Relaxed crystal structures

LiH2PO4 (Pna21), relaxed in r2SCAN:
{"group": "Pna2_1", "cell": {"a": 6.249, "b": 7.606, "c": 6.862}, "sites": [["Li", "4a", 0.0128, 0.2299, 0], ["H", "4a", -0.0217, 0.1055, 0.5627], ["H", "4a", 0.0452, 0.6415, 0.8859], ["P", "4a", 0.2022, 0.571, 0.1732], ["O", "4a", 0.0667, 0.4087, 0.1936], ["O", "4a", 0.0695, 0.004, 0.5994], ["O", "4a", 0.1154, 0.6951, 0.0057], ["O", "4a", 0.2293, 0.6854, 0.3495]]}

LiCo(PO4)(OH) (P-1), relaxed in r2SCAN:
{"group": "P-1", "cell": {"a": 5.021, "b": 5.192, "c": 6.974, "alpha": 107.16, "beta": 109.13, "gamma": 97.9}, "sites": [["Li", "2i", 0.256, 0.6093, 0.1817], ["Co", "1a", 0, 0, 0], ["Co", "1b", 0, 0, 0.5], ["H", "2i", 0.3403, 0.0808, 0.3519], ["P", "2i", 0.3209, 0.6444, 0.7646], ["O", "2i", 0.1073, 0.6667, 0.8828], ["O", "2i", 0.1442, 0.955, 0.274], ["O", "2i", 0.2661, 0.792, 0.6002], ["O", "2i", 0.3072, 0.3342, 0.6585], ["O", "2i", 0.363, 0.2391, 0.0658]]}

LiSn(PO4)(OH) (P-1), relaxed in r2SCAN:
{"group": "P-1", "cell": {"a": 5.076, "b": 5.792, "c": 8.192, "alpha": 109.54, "beta": 104, "gamma": 96.96}, "sites": [["Li", "2i", 0.0958, 0.4472, 0.8437], ["Sn", "1a", 0, 0, 0], ["Sn", "1h", 0.5, 0.5, 0.5], ["H", "2i", 0.0791, 0.7514, 0.711], ["P", "2i", 0.445, 0.1442, 0.7906], ["O", "2i", 0.0614, 0.299, 0.234], ["O", "2i", 0.2284, 0.7835, 0.1229], ["O", "2i", 0.3243, 0.1909, 0.9555], ["O", "2i", 0.3501, 0.8708, 0.6623], ["O", "2i", 0.3499, 0.3279, 0.7057]]}

LiHP2O6 (C2/c), relaxed in r2SCAN:
{"group": "C2/c", "cell": {"a": 10.274, "b": 10.514, "c": 4.658, "beta": 109.93}, "sites": [["Li", "4e", 0, 0.198, 0.25], ["H", "4e", 0, 0.6795, 0.25], ["P", "8f", 0.195, 0.4126, 0.6493], ["O", "8f", 0.0809, 0.3162, 0.617], ["O", "8f", 0.1608, 0.1284, 0.2114], ["O", "8f", 0.1601, 0.4636, 0.3079]]}
